Relaxed structures from a DFT study of gaseous Ga(NEtMe)2; name: bis(ethylmethylamido)gallium

They can include metastable forms and fragments. An ion may have rearranged or come apart. Learned potentials proposed many of the starting structures.

The neutral form of Ga(NEtMe)2 (6 C, 1 Ga, 16 H and 2 N atoms, doublet), relaxed in ωB97X-D3(BJ):
25
pbc="F F F"
Ga -0.555 -0.815 -0.882
C -3.211 0.79 -1.425
C -2.007 1.709 -1.277
N -0.826 1.024 -0.785
C 0.3 1.923 -0.6
H -3.45 0.298 -0.468
H -4.099 1.356 -1.747
H -3.025 0.004 -2.176
H -2.262 2.526 -0.571
H -1.8 2.205 -2.249
H 0.089 2.668 0.193
H 1.2 1.365 -0.303
H 0.543 2.485 -1.523
C 2.472 -0.443 1.75
C 0.997 -0.807 1.57
N 0.703 -1.473 0.307
C 1.222 -2.824 0.21
H 2.627 0.088 2.703
H 3.114 -1.338 1.761
H 2.818 0.208 0.931
H 0.386 0.108 1.633
H 0.678 -1.45 2.416
H 0.857 -3.309 -0.709
H 2.327 -2.85 0.175
H 0.903 -3.45 1.068

The cation of Ga(NEtMe)2 (6 C, 1 Ga, 16 H and 2 N atoms, charge +1, singlet), relaxed in ωB97X-D3(BJ):
25
pbc="F F F"
Ga -0.23 -0.302 -0.154
C -1.074 1.5 1.801
C -1.947 1.719 0.577
N -1.556 0.792 -0.486
C -2.304 0.861 -1.739
H -0.008 1.694 1.575
H -1.342 2.175 2.625
H -1.186 0.47 2.195
H -1.846 2.756 0.212
H -3.01 1.558 0.827
H -2.207 1.861 -2.192
H -1.931 0.12 -2.461
H -3.373 0.657 -1.562
C 2.398 0.238 -0.918
C 2.386 -1.141 -0.281
N 1.025 -1.488 0.132
C 0.831 -2.796 0.755
H 3.404 0.532 -1.248
H 1.754 0.27 -1.819
H 2.068 1.016 -0.202
H 3.052 -1.165 0.599
H 2.754 -1.898 -0.995
H -0.225 -2.953 1.019
H 1.135 -3.6 0.065
H 1.431 -2.877 1.676

The anion of Ga(NEtMe)2 (6 C, 1 Ga, 16 H and 2 N atoms, charge -1, singlet), relaxed in ωB97X-D3(BJ):
25
pbc="F F F"
Ga -1.517 -0.915 -0.859
C -1.973 2.866 0.574
C -1.929 1.993 -0.691
N -0.936 0.954 -0.672
C 0.407 1.441 -0.846
H -1.011 3.381 0.741
H -2.174 2.238 1.458
H -2.76 3.639 0.506
H -1.788 2.672 -1.57
H -2.922 1.522 -0.823
H 0.48 2.168 -1.69
H 0.831 1.964 0.044
H 1.083 0.603 -1.075
C 2.415 -1.311 0.76
C 0.887 -1.3 0.939
N 0.134 -1.774 -0.195
C 0.263 -3.194 -0.394
H 2.707 -0.695 -0.106
H 2.925 -0.915 1.657
H 2.792 -2.333 0.586
H 0.657 -1.905 1.852
H 0.563 -0.271 1.17
H 0.103 -3.78 0.545
H 1.255 -3.511 -0.789
H -0.493 -3.539 -1.122
